Relaxed structures from a DFT study of the reaction HfCp(NMe2)3 → Hf(C5H5)(NMe2)2* + NMe2* (dissociative adsorption) on bare monoclinic HfO2(-111)

They can include metastable forms and reference structures, such as a clean host or a free molecule. Learned potentials proposed many of the starting structures, and made any amorphous part.

A slab (C11H23Hf37N3O72), relaxed in r2SCAN+rVV10 with the first 36 atoms held:
146
Lattice="11.8704 0 0 -4.9449 11.0328 0 0 0 27.5" pbc="T T F"
O 7.925 3.174 6
O 2.319 6.852 6
O -3.286 10.529 6
O 10.59 0.415 6.448
O 4.985 4.093 6.448
O -0.62 7.771 6.448
O 4.385 0.5 6.553
O -1.22 4.177 6.553
O 5.045 7.855 6.553
O 8.164 0.628 6.949
Hf 9.442 2.306 6.904
O 2.559 4.306 6.949
Hf 3.837 5.984 6.904
O -3.046 7.983 6.949
Hf -1.768 9.662 6.904
O 1.771 1.988 7.136
O 8.036 5.665 7.136
O 2.431 9.343 7.136
Hf 3.791 2.556 7.16
Hf -1.815 6.234 7.16
Hf 4.451 9.911 7.16
Hf 6.25 0.095 7.445
Hf 0.579 0.316 7.425
Hf 0.645 3.773 7.445
Hf 6.844 3.994 7.425
Hf 6.91 7.45 7.445
Hf 1.239 7.671 7.425
O 5.826 2.099 7.943
O 0.221 5.776 7.943
O 6.486 9.454 7.943
O -0.571 2.208 8.154
O 5.695 5.886 8.154
O 0.089 9.564 8.154
O 8.513 3.061 8.492
O 2.908 6.738 8.492
O -2.697 10.416 8.492
O 3.741 2.885 9.122
O -1.881 6.582 9.129
O 4.398 10.237 9.134
O 6.635 0.177 9.499
O 1.026 3.841 9.496
O 7.305 7.541 9.503
O 0.23 0.249 9.738
O 6.502 3.946 9.731
O 0.885 7.638 9.729
Hf 5.492 2.021 10.025
Hf 6.157 9.369 10.039
Hf -0.14 5.721 10.051
O 4.211 0.434 10.219
O -1.389 4.1 10.198
O 4.879 7.787 10.194
Hf -0.286 2.229 10.257
Hf 5.988 5.925 10.27
Hf 0.371 9.607 10.313
O 9.634 1.663 10.544
Hf 8.544 3.537 10.493
Hf 2.932 7.22 10.48
Hf -2.672 10.874 10.502
O 4.051 5.355 10.571
O -1.569 9.038 10.592
Hf 8.376 0.076 10.734
Hf 2.767 3.77 10.709
Hf -2.814 7.424 10.782
O 1.771 1.821 11.048
O 2.425 9.192 11.049
O 8.028 5.519 11.072
O 1.642 5.616 11.214
O 7.219 1.909 11.274
O -3.993 9.266 11.328
O 4.536 2.914 11.615
O -1.126 6.556 11.629
O 5.175 10.239 11.651
O -0.307 2.627 12.265
O 6.02 6.416 12.28
O 0.426 10.109 12.331
O 8.825 3.539 12.599
O 3.238 7.265 12.62
O -2.379 10.883 12.67
O 2.406 3.718 12.769
O 3.079 11.019 12.836
O -3.133 7.379 12.916
Hf 1.368 1.792 13.3
Hf 7.607 1.988 13.321
Hf 7.686 5.453 13.341
Hf 1.988 5.685 13.276
O 0.847 7.469 13.337
Hf 2.054 9.108 13.282
Hf -3.603 9.347 13.394
Hf 4.475 3.281 13.563
O 6.5 3.784 13.622
O 0.044 5.093 13.57
Hf 5.109 10.57 13.619
O 0.214 0.107 13.669
Hf -1.106 6.87 13.727
Hf -1.216 3.471 13.831
O 6.341 8.829 13.845
O 5.717 1.45 13.878
Hf 5.079 7.145 13.861
Hf -0.622 10.934 13.929
O 9.454 1.581 14.24
O 3.252 1.777 14.15
O 3.893 5.269 14.177
O -2.359 5.29 14.319
O 3.896 9.039 14.348
O -1.673 8.986 14.406
O 0.339 2.653 14.751
O 6.591 6.267 14.776
O 0.885 9.706 14.874
H 1.946 6.913 15.423
H 1.258 5.219 15.49
H -3.446 9.06 15.828
C 1.222 6.247 15.909
N -0.13 6.792 15.871
H -3.092 10.911 15.965
H 4.434 2.218 16.123
N 3.959 0.155 16.199
H 2.329 1.502 16.401
H -0.753 4.826 16.379
H 5.801 1.166 16.53
H 8.064 7.467 16.494
C 2.564 0.448 16.565
Hf -0.278 9.056 16.562
C 4.732 1.309 16.667
C -0.911 5.864 16.713
H -1.972 6.079 16.662
C -3.45 8.477 16.748
H 1.599 6.111 16.928
H 2.718 8.073 17.028
H 2.446 10.694 17.026
N -2.142 8.473 17.38
H 7.659 8.937 17.397
H 2.368 0.197 17.615
C 1.994 8.614 17.612
C 1.874 10.013 17.637
H 4.525 1.523 17.721
H -0.594 5.9 17.761
C 1.032 8.073 18.504
C 0.846 10.343 18.541
H -3.025 6.948 18.551
H 0.887 7.029 18.735
C -2.379 7.83 18.671
H 5.467 0.298 18.813
H -1.467 7.484 19.146
C 0.331 9.152 19.08
H -2.899 8.506 19.369
H -0.453 9.098 19.814

A slab (C11H23Hf37N3O72), relaxed in r2SCAN+rVV10 with the first 36 atoms held:
146
Lattice="11.8704 0 0 -4.9449 11.0328 0 0 0 27.5" pbc="T T F"
O 7.925 3.174 6
O 2.319 6.852 6
O -3.286 10.529 6
O 10.59 0.415 6.448
O 4.985 4.093 6.448
O -0.62 7.771 6.448
O 4.385 0.5 6.553
O -1.22 4.177 6.553
O 5.045 7.855 6.553
O 8.164 0.628 6.949
Hf 9.442 2.306 6.904
O 2.559 4.306 6.949
Hf 3.837 5.984 6.904
O -3.046 7.983 6.949
Hf -1.768 9.662 6.904
O 1.771 1.988 7.136
O 8.036 5.665 7.136
O 2.431 9.343 7.136
Hf 3.791 2.556 7.16
Hf -1.815 6.234 7.16
Hf 4.451 9.911 7.16
Hf 6.25 0.095 7.445
Hf 0.579 0.316 7.425
Hf 0.645 3.773 7.445
Hf 6.844 3.994 7.425
Hf 6.91 7.45 7.445
Hf 1.239 7.671 7.425
O 5.826 2.099 7.943
O 0.221 5.776 7.943
O 6.486 9.454 7.943
O -0.571 2.208 8.154
O 5.695 5.886 8.154
O 0.089 9.564 8.154
O 8.513 3.061 8.492
O 2.908 6.738 8.492
O -2.697 10.416 8.492
O 3.735 2.88 9.127
O -1.871 6.573 9.128
O 4.397 10.244 9.13
O 6.635 0.179 9.503
O 1.03 3.857 9.495
O 7.298 7.537 9.497
O 0.226 0.257 9.735
O 6.493 3.94 9.728
O 0.885 7.63 9.738
Hf 5.49 2.022 10.027
Hf -0.122 5.709 10.034
Hf 6.149 9.376 10.03
O 4.22 0.427 10.231
O -1.39 4.108 10.195
O 4.877 7.785 10.195
Hf -0.287 2.235 10.264
Hf 5.981 5.916 10.268
Hf 0.369 9.607 10.328
Hf 8.542 3.538 10.497
Hf 2.931 7.217 10.488
Hf -2.667 10.885 10.507
O 9.641 1.666 10.566
O 4.04 5.352 10.568
O -1.572 9.028 10.582
Hf 8.373 0.077 10.738
Hf 2.766 3.764 10.727
Hf -2.836 7.429 10.745
O 1.765 1.832 11.037
O 8.028 5.511 11.042
O 2.427 9.193 11.049
O 7.22 1.915 11.276
O 1.622 5.61 11.259
O -3.988 9.273 11.287
O 4.529 2.904 11.624
O -1.097 6.568 11.635
O 5.174 10.232 11.64
O -0.278 2.694 12.267
O 6.012 6.399 12.275
O 0.399 10.028 12.362
O 8.825 3.558 12.614
O 3.215 7.254 12.616
O -2.378 10.92 12.653
O 2.417 3.699 12.795
O -3.186 7.346 12.835
O 3.084 11.025 12.831
Hf 1.394 1.785 13.304
Hf 7.604 1.991 13.322
Hf 7.684 5.452 13.342
Hf 2.002 5.681 13.319
Hf 2.069 9.103 13.309
Hf -3.595 9.352 13.336
O 0.207 0.111 13.602
Hf 4.471 3.247 13.58
O 6.491 3.781 13.625
Hf -1.146 6.894 13.622
O 0.875 7.455 13.611
Hf 5.126 10.572 13.604
O 0.081 5.118 13.736
O 5.705 1.456 13.881
Hf -1.195 3.465 13.855
Hf 5.088 7.144 13.859
O 6.364 8.828 13.855
Hf -0.596 10.877 14.021
O 9.463 1.59 14.226
O 3.256 1.739 14.219
O 3.896 5.265 14.185
O -1.721 8.92 14.201
O -2.34 5.34 14.326
O 3.934 9.026 14.304
O 0.332 2.604 14.758
O 6.596 6.268 14.771
O 1.056 9.901 14.875
H -0.303 6.196 15.742
H 1.972 0.1 15.805
H 1.948 5.925 15.917
H 8.177 0.474 16.079
H -1.134 7.719 16.264
N -0.896 11.022 16.314
H 5.193 1.777 16.373
H 3.441 2.025 16.492
C -0.369 6.977 16.523
H 3.902 8.986 16.621
H -2.451 9.596 16.559
C -2.307 10.675 16.561
N 0.925 7.583 16.737
C 4.267 1.375 16.792
C 1.932 6.571 16.824
H 2.93 6.992 16.935
Hf 0.802 9.619 17.032
C 2.973 10.961 16.975
C 3.337 9.632 17.272
H -0.755 6.441 17.404
H 2.277 0.024 17.518
H 1.761 5.862 17.653
H 4.348 1.428 17.883
C 7.149 0.42 18.056
H 6.732 1.412 18.142
C 2.806 9.305 18.544
N -0.494 9.189 18.653
H 3.615 0.076 18.959
H 0.341 7.278 19.018
H 2.89 8.353 19.046
C 2.113 10.431 19.031
C -0.227 8.057 19.523
C -1.211 10.153 19.459
H -2.215 9.795 19.736
H -1.161 7.614 19.902
H 1.581 10.493 19.968
H 0.353 8.359 20.415
H -0.685 10.355 20.411

A slab (C11H23Hf37N3O72), relaxed in r2SCAN+rVV10 with the first 36 atoms held:
146
Lattice="11.8704 0 0 -4.9449 11.0328 0 0 0 27.5" pbc="T T F"
O 7.925 3.174 6
O 2.319 6.852 6
O -3.286 10.529 6
O 10.59 0.415 6.448
O 4.985 4.093 6.448
O -0.62 7.771 6.448
O 4.385 0.5 6.553
O -1.22 4.177 6.553
O 5.045 7.855 6.553
O 8.164 0.628 6.949
Hf 9.442 2.306 6.904
O 2.559 4.306 6.949
Hf 3.837 5.984 6.904
O -3.046 7.983 6.949
Hf -1.768 9.662 6.904
O 1.771 1.988 7.136
O 8.036 5.665 7.136
O 2.431 9.343 7.136
Hf 3.791 2.556 7.16
Hf -1.815 6.234 7.16
Hf 4.451 9.911 7.16
Hf 6.25 0.095 7.445
Hf 0.579 0.316 7.425
Hf 0.645 3.773 7.445
Hf 6.844 3.994 7.425
Hf 6.91 7.45 7.445
Hf 1.239 7.671 7.425
O 5.826 2.099 7.943
O 0.221 5.776 7.943
O 6.486 9.454 7.943
O -0.571 2.208 8.154
O 5.695 5.886 8.154
O 0.089 9.564 8.154
O 8.513 3.061 8.492
O 2.908 6.738 8.492
O -2.697 10.416 8.492
O 3.729 2.875 9.121
O -1.87 6.562 9.13
O 4.394 10.255 9.132
O 6.635 0.17 9.505
O 1.024 3.857 9.49
O 7.298 7.532 9.499
O 0.229 0.263 9.728
O 6.49 3.939 9.729
O 0.892 7.63 9.737
Hf 5.506 2.019 10.037
Hf -0.123 5.697 10.029
Hf 6.138 9.385 10.026
O -1.394 4.109 10.222
O 4.875 7.787 10.187
O 4.231 0.42 10.256
Hf -0.284 2.239 10.265
Hf 5.979 5.913 10.266
Hf 0.369 9.6 10.324
Hf 8.526 3.509 10.519
Hf 2.934 7.216 10.478
Hf -2.666 10.888 10.498
O 9.654 1.671 10.569
O 4.034 5.357 10.563
O -1.58 9.024 10.557
Hf 2.762 3.762 10.716
Hf -2.838 7.431 10.731
Hf 8.368 0.108 10.759
O 1.764 1.831 11.04
O 8.034 5.495 11.046
O 2.439 9.201 11.059
O 7.222 1.917 11.282
O 1.611 5.606 11.266
O -3.984 9.281 11.275
O 4.494 2.911 11.587
O -1.066 6.591 11.635
O 5.185 10.247 11.636
O -0.25 2.724 12.271
O 6.015 6.416 12.267
O 0.367 9.901 12.38
O 3.195 7.242 12.595
O -2.355 10.924 12.649
O 8.815 3.534 12.672
O 8.031 0.009 12.842
O 2.426 3.697 12.804
O -3.185 7.334 12.808
Hf 1.398 1.785 13.321
Hf 7.694 5.437 13.305
Hf 2.006 5.685 13.325
Hf 2.118 9.093 13.263
Hf -3.59 9.334 13.316
Hf 7.59 1.98 13.484
Hf 4.451 3.233 13.542
O 6.453 3.785 13.496
O 0.244 0.097 13.605
O 5.604 1.421 13.646
Hf -1.126 6.897 13.601
Hf 5.157 10.563 13.602
O 0.094 5.143 13.787
O 0.918 7.475 13.795
Hf -1.182 3.465 13.853
Hf 5.101 7.128 13.867
O 6.401 8.805 13.875
Hf -0.62 10.869 13.966
O 9.572 1.542 14.169
O 3.869 5.288 14.212
O -1.723 8.901 14.176
O 3.967 8.989 14.231
O 3.243 1.729 14.282
O -2.324 5.372 14.315
O 0.338 2.603 14.769
O 6.6 6.211 14.764
O 1.285 10.113 14.855
H 5.977 3.903 15.754
H 9.031 0.004 15.929
N 7.126 2.094 15.914
H 5.009 2.389 15.884
H 8.411 3.791 15.968
C 5.92 2.907 16.214
N -0.746 10.865 16.241
H 2.873 8.615 16.321
H 9.184 2.238 16.397
C 8.275 2.827 16.484
H -0.054 8.855 16.469
H -1.802 9.029 16.498
Hf 6.45 0.112 16.627
H 3.212 1.683 16.602
H 2.182 0.272 16.759
C -0.868 9.505 16.81
C 3.198 0.651 16.941
C 3.866 10.55 16.874
C 3.162 9.315 17.089
H 5.794 3.076 17.29
H 8.125 3.081 17.539
H -0.867 9.55 17.899
H 3.376 0.624 18.023
C 4.352 10.987 18.122
H 9.835 0.876 18.3
C 3.292 9.012 18.466
N 6.042 0.196 18.632
H 6.94 2.111 18.596
H 2.875 8.14 18.95
C 4.018 10.025 19.09
H 0.517 9.296 19.235
C 6.467 1.417 19.292
C 0.646 10.297 19.641
H 5.625 1.945 19.765
H 7.214 1.201 20.068
H 4.244 10.089 20.145
H -0.302 10.614 20.102
H 1.392 10.223 20.444

A slab (C11H23Hf37N3O72), relaxed in r2SCAN+rVV10 with the first 36 atoms held:
146
Lattice="11.8704 0 0 -4.9449 11.0328 0 0 0 27.5" pbc="T T F"
O 7.924 3.174 6
O 2.319 6.852 6
O -3.286 10.529 6
O 10.59 0.416 6.448
O 4.985 4.093 6.448
O -0.62 7.771 6.448
O 4.385 0.5 6.553
O -1.22 4.177 6.553
O 5.045 7.855 6.553
O 8.164 0.628 6.949
Hf 9.442 2.306 6.904
O 2.559 4.306 6.949
Hf 3.837 5.984 6.904
O -3.046 7.983 6.949
Hf -1.768 9.662 6.904
O 1.771 1.988 7.136
O 8.036 5.665 7.136
O 2.431 9.343 7.136
Hf 3.79 2.556 7.16
Hf -1.815 6.234 7.16
Hf 4.451 9.911 7.16
Hf 6.25 0.095 7.445
Hf 0.579 0.316 7.425
Hf 0.645 3.773 7.445
Hf 6.844 3.994 7.425
Hf 6.91 7.45 7.445
Hf 1.239 7.671 7.425
O 5.826 2.098 7.943
O 0.221 5.776 7.943
O 6.486 9.454 7.943
O -0.571 2.208 8.154
O 5.695 5.886 8.154
O 0.09 9.564 8.154
O 8.513 3.06 8.492
O 2.908 6.738 8.492
O -2.697 10.416 8.492
O 3.744 2.888 9.12
O -1.878 6.588 9.127
O 4.397 10.244 9.135
O 6.637 0.179 9.5
O 1.027 3.84 9.493
O 7.305 7.541 9.501
O 0.23 0.249 9.739
O 6.502 3.948 9.728
O 0.883 7.643 9.728
Hf 5.497 2.023 10.022
Hf -0.139 5.718 10.046
Hf 6.155 9.371 10.04
O 4.211 0.434 10.216
O -1.391 4.098 10.177
O 4.875 7.791 10.181
Hf -0.287 2.229 10.253
Hf 5.987 5.929 10.27
Hf 0.373 9.612 10.317
Hf 8.545 3.539 10.494
Hf 2.929 7.233 10.482
Hf -2.668 10.871 10.506
O 9.639 1.661 10.559
O 4.053 5.363 10.581
O -1.562 9.035 10.608
Hf 8.373 0.075 10.74
Hf 2.77 3.776 10.7
Hf -2.816 7.424 10.776
O 1.78 1.819 11.042
O 8.022 5.518 11.068
O 2.412 9.201 11.06
O 1.642 5.622 11.201
O 7.221 1.913 11.278
O -3.993 9.267 11.323
O 4.545 2.92 11.605
O -1.139 6.523 11.629
O 5.163 10.222 11.656
O -0.279 2.672 12.252
O 6.028 6.456 12.277
O 0.426 10.144 12.344
O 8.847 3.547 12.598
O 3.24 7.28 12.62
O -2.368 10.882 12.687
O 2.416 3.738 12.755
O 3.072 11.029 12.846
O -3.131 7.381 12.898
Hf 1.388 1.796 13.273
Hf 7.62 1.998 13.324
Hf 7.697 5.472 13.334
Hf 2.001 5.698 13.259
O 0.827 7.477 13.263
Hf 2.014 9.119 13.308
Hf -3.615 9.349 13.396
Hf 4.498 3.315 13.544
O 0.204 0.121 13.606
O 6.515 3.801 13.587
O 0.08 5.103 13.621
Hf 5.1 10.58 13.619
Hf -1.101 6.859 13.715
Hf -1.196 3.471 13.832
O 5.746 1.467 13.942
Hf 5.081 7.16 13.868
O 6.345 8.852 13.916
Hf -0.61 10.967 13.955
O 3.292 1.814 14.1
O 9.471 1.59 14.233
O 3.912 5.285 14.163
O -2.347 5.297 14.326
O 3.881 9.051 14.334
O -1.799 8.96 14.481
O 0.352 2.624 14.734
O 6.605 6.276 14.77
O 0.754 9.651 14.9
H 1.705 5.72 15.491
H 1.882 7.538 15.49
H 1.767 0.28 15.738
C 1.351 6.691 15.922
N -0.099 6.797 15.851
H -0.149 4.685 16.007
H 2.531 1.807 16.134
N 3.848 0.149 16.187
C 2.521 0.747 16.379
H 2.213 10.309 16.408
H 4.702 2.057 16.55
C -0.53 5.565 16.544
H -1.607 5.487 16.624
H 8.742 6.945 16.639
Hf -0.643 8.977 16.561
H 5.825 0.7 16.715
H -3.814 9.507 16.741
C 4.8 1.014 16.892
H 1.703 6.609 16.956
H 3.152 9.023 17.156
C -2.715 7.674 17.323
C 2.331 9.738 17.324
H 2.152 0.666 17.4
C -3.088 9.03 17.38
H -0.085 5.503 17.544
N 1.102 9.05 17.699
H 4.62 1.01 17.976
H 2.658 10.412 18.13
C -1.771 7.45 18.358
C -2.362 9.639 18.429
H -1.327 6.509 18.624
H 2.383 7.801 18.814
H -2.416 10.66 18.763
C 1.418 8.32 18.92
C -1.563 8.661 19.032
H 0.676 7.565 19.162
H 1.526 8.992 19.785
H -0.908 8.829 19.869

A slab (C11H23Hf37N3O72), relaxed in r2SCAN+rVV10 with the first 36 atoms held:
146
Lattice="11.8704 0 0 -4.9449 11.0328 0 0 0 27.5" pbc="T T F"
O 7.925 3.174 6
O 2.319 6.852 6
O -3.286 10.529 6
O 10.59 0.415 6.448
O 4.985 4.093 6.448
O -0.62 7.771 6.448
O 4.385 0.5 6.553
O -1.22 4.177 6.553
O 5.045 7.855 6.553
O 8.164 0.628 6.949
Hf 9.442 2.306 6.904
O 2.559 4.306 6.949
Hf 3.837 5.984 6.904
O -3.046 7.983 6.949
Hf -1.768 9.662 6.904
O 1.771 1.988 7.136
O 8.036 5.665 7.136
O 2.431 9.343 7.136
Hf 3.791 2.556 7.16
Hf -1.815 6.234 7.16
Hf 4.451 9.911 7.16
Hf 6.25 0.095 7.445
Hf 0.579 0.316 7.425
Hf 0.645 3.773 7.445
Hf 6.844 3.994 7.425
Hf 6.91 7.45 7.445
Hf 1.239 7.671 7.425
O 5.826 2.099 7.943
O 0.221 5.776 7.943
O 6.486 9.454 7.943
O -0.571 2.208 8.154
O 5.695 5.886 8.154
O 0.089 9.564 8.154
O 8.513 3.061 8.492
O 2.908 6.738 8.492
O -2.697 10.416 8.492
O 3.737 2.876 9.13
O -1.878 6.577 9.135
O 4.391 10.246 9.134
O 6.636 0.169 9.504
O 1.031 3.847 9.497
O 7.304 7.536 9.512
O 0.237 0.255 9.738
O 6.496 3.94 9.739
O 0.895 7.634 9.73
Hf 5.502 2.01 10.026
Hf -0.136 5.713 10.05
Hf 6.119 9.391 10.081
O 4.218 0.433 10.249
O -1.394 4.113 10.194
O 4.865 7.773 10.191
Hf -0.284 2.228 10.258
Hf 5.985 5.928 10.257
Hf 0.38 9.61 10.299
Hf 8.541 3.533 10.485
Hf 2.927 7.201 10.469
Hf -2.67 10.874 10.494
O 9.644 1.68 10.555
O 4.031 5.349 10.563
O -1.577 9.037 10.551
Hf 2.762 3.76 10.725
Hf 8.444 0.052 10.797
Hf -2.805 7.427 10.773
O 1.775 1.823 11.06
O 8.022 5.528 11.066
O 2.436 9.19 11.06
O 7.22 1.884 11.283
O 1.603 5.604 11.269
O -3.979 9.266 11.324
O 4.524 2.902 11.631
O -1.068 6.594 11.651
O 5.162 10.214 11.662
O -0.277 2.697 12.253
O 5.975 6.391 12.27
O 0.386 9.97 12.332
O 8.783 3.545 12.564
O 3.111 7.24 12.596
O -2.341 10.89 12.671
O 2.421 3.719 12.807
O -3.142 7.366 12.916
O 3.081 11.012 12.928
Hf 2.137 9.096 13.239
Hf 1.369 1.794 13.308
Hf 7.593 1.998 13.313
Hf 7.645 5.435 13.304
Hf 1.974 5.685 13.338
Hf -3.628 9.358 13.347
O 0.237 0.111 13.564
Hf 4.447 3.276 13.578
O 6.469 3.787 13.641
O 0.057 5.129 13.698
O 5.672 1.484 13.843
Hf -1.239 3.444 13.819
Hf -1.186 6.809 13.756
Hf 5.077 7.141 13.867
O 6.389 8.809 13.867
Hf -0.607 10.964 13.884
Hf 5.132 10.599 13.977
O 0.929 7.483 14.077
O 9.437 1.699 14.227
O 3.847 5.298 14.228
O 3.238 1.771 14.255
O 9.463 5.23 14.265
O -1.526 8.905 14.338
O 3.911 8.903 14.29
O 0.314 2.625 14.747
O 6.586 6.265 14.767
O 1.082 9.977 14.783
N -1.075 6.844 16.045
Hf 0.045 8.788 16.004
H -3.04 9.953 15.993
N 5.381 10.639 16.043
H 0.37 5.296 16.178
H -2.873 7.974 16.23
N -1.066 10.732 16.157
H 1.99 0.67 16.27
H 5.596 8.541 16.264
H 10.18 1.675 16.387
H -1.303 4.777 16.384
H 5.516 0.988 16.51
H 8.8 6.252 16.475
H 3.175 8.702 16.466
C -2.488 10.741 16.514
H 3.924 1.759 16.601
C -0.588 5.584 16.602
C -2.392 7.092 16.655
C 4.488 0.851 16.84
C 5.718 9.469 16.825
C 10.456 0.764 16.908
C 2.325 8.66 17.13
H 6.768 9.49 17.168
H -0.381 0.89 17.272
H 1.867 6.491 17.274
C 1.614 7.508 17.528
H 1.985 10.804 17.526
H -2.639 10.563 17.588
H -0.493 5.619 17.693
H -2.315 7.239 17.743
H 5.099 9.396 17.733
C 1.679 9.782 17.677
H 9.815 0.659 17.799
H 4.48 0.735 17.93
C 0.528 7.922 18.336
C 0.56 9.33 18.417
H -0.2 7.286 18.813
H -0.135 9.941 18.972

A slab (C11H23Hf37N3O72), relaxed in r2SCAN+rVV10 with the first 36 atoms held:
146
Lattice="11.8704 0 0 -4.9449 11.0328 0 0 0 27.5" pbc="T T F"
O 7.924 3.174 6
O 2.319 6.852 6
O -3.286 10.529 6
O 10.59 0.416 6.448
O 4.985 4.093 6.448
O -0.62 7.771 6.448
O 4.385 0.5 6.553
O -1.22 4.177 6.553
O 5.045 7.855 6.553
O 8.164 0.628 6.949
Hf 9.442 2.306 6.904
O 2.559 4.306 6.949
Hf 3.837 5.984 6.904
O -3.046 7.983 6.949
Hf -1.768 9.662 6.904
O 1.771 1.988 7.136
O 8.036 5.665 7.136
O 2.431 9.343 7.136
Hf 3.79 2.556 7.16
Hf -1.815 6.234 7.16
Hf 4.451 9.911 7.16
Hf 6.25 0.095 7.445
Hf 0.579 0.316 7.425
Hf 0.645 3.773 7.445
Hf 6.844 3.994 7.425
Hf 6.91 7.45 7.445
Hf 1.239 7.671 7.425
O 5.826 2.098 7.943
O 0.221 5.776 7.943
O 6.486 9.454 7.943
O -0.571 2.208 8.154
O 5.695 5.886 8.154
O 0.09 9.564 8.154
O 8.513 3.06 8.492
O 2.908 6.738 8.492
O -2.697 10.416 8.492
O 3.747 2.901 9.122
O -1.875 6.587 9.132
O 4.393 10.256 9.134
O 6.641 0.173 9.501
O 1.027 3.86 9.495
O 7.309 7.529 9.501
O 0.223 0.256 9.735
O 6.498 3.945 9.736
O 0.897 7.645 9.731
Hf 5.51 2.021 10.037
Hf 6.152 9.368 10.022
Hf -0.153 5.723 10.066
O 4.218 0.432 10.197
Hf -0.286 2.249 10.249
O -1.406 4.1 10.183
O 4.872 7.787 10.164
Hf 5.996 5.929 10.265
Hf 0.363 9.61 10.306
Hf 8.528 3.512 10.513
Hf 2.939 7.217 10.471
Hf -2.673 10.891 10.479
O 9.649 1.666 10.575
O 4.056 5.355 10.59
O -1.566 9.045 10.596
Hf 2.765 3.768 10.703
Hf 8.367 0.109 10.754
Hf -2.78 7.407 10.801
O 1.766 1.843 11.012
O 8.034 5.502 11.073
O 2.423 9.202 11.07
O 1.633 5.628 11.246
O 7.208 1.906 11.297
O -3.986 9.262 11.287
O 4.5 2.853 11.629
O 5.162 10.213 11.638
O -1.093 6.553 11.652
O -0.235 2.761 12.241
O 6.041 6.485 12.26
O 0.404 10.098 12.357
O 8.841 3.528 12.637
O 3.251 7.273 12.605
O -2.387 10.952 12.597
O 2.426 3.729 12.782
O 8.026 0.024 12.866
O -3.15 7.361 12.924
Hf 2.137 9.102 13.234
Hf 1.39 1.813 13.265
Hf 7.714 5.442 13.297
Hf 1.987 5.712 13.289
Hf -3.616 9.363 13.316
O 6.441 3.784 13.423
Hf 7.673 2.022 13.488
O 0.23 0.123 13.574
Hf 4.453 3.311 13.556
O 0.901 7.517 13.577
Hf 5.151 10.576 13.587
Hf -1.16 3.509 13.836
O 0.111 5.149 13.761
Hf -1.114 6.928 13.901
Hf 5.114 7.151 13.859
O 6.384 8.833 13.929
Hf -0.703 10.868 13.892
O 9.628 1.534 14.113
O 3.28 1.741 14.144
O 5.745 1.407 14.187
O 3.877 5.279 14.198
O -1.772 9.103 14.245
O 9.505 5.267 14.306
O 3.937 9.03 14.32
O 0.367 2.617 14.746
O 6.587 6.201 14.762
O 1.188 9.993 14.853
N 7.547 2.351 15.802
N -0.672 6.902 15.94
H 5.484 2.872 16.017
H 6.562 4.26 15.996
H 1.408 6.649 15.993
Hf 6.334 0.428 16.129
H 9.617 2.164 16.232
H 9.004 3.837 16.18
N 4.184 0.256 16.325
C 6.477 3.219 16.334
H -2.715 7.198 16.355
H 3.704 2.337 16.493
C 8.774 2.804 16.479
H 0.497 5.216 16.531
C 0.505 6.322 16.53
H -0.829 9.173 16.529
H 2.336 1.261 16.635
H 3.298 9.021 16.638
H -2.377 9.992 16.718
C -1.81 6.79 16.822
C 3.399 1.368 16.88
C -1.304 10.064 16.935
H -2.042 5.744 17.086
H 9.289 0.353 17.316
C 2.841 9.748 17.292
H 6.473 3.22 17.433
H 8.661 2.825 17.568
H 0.638 6.637 17.577
C 3.379 11.01 17.618
H -1.655 7.337 17.767
H 0.895 8.813 17.781
C 1.567 9.647 17.886
H 3.493 1.388 17.975
H -1.2 10.08 18.028
C 7.38 0.658 18.429
C 1.315 10.848 18.589
H 7.496 1.639 18.861
H 5.37 0.05 19.153
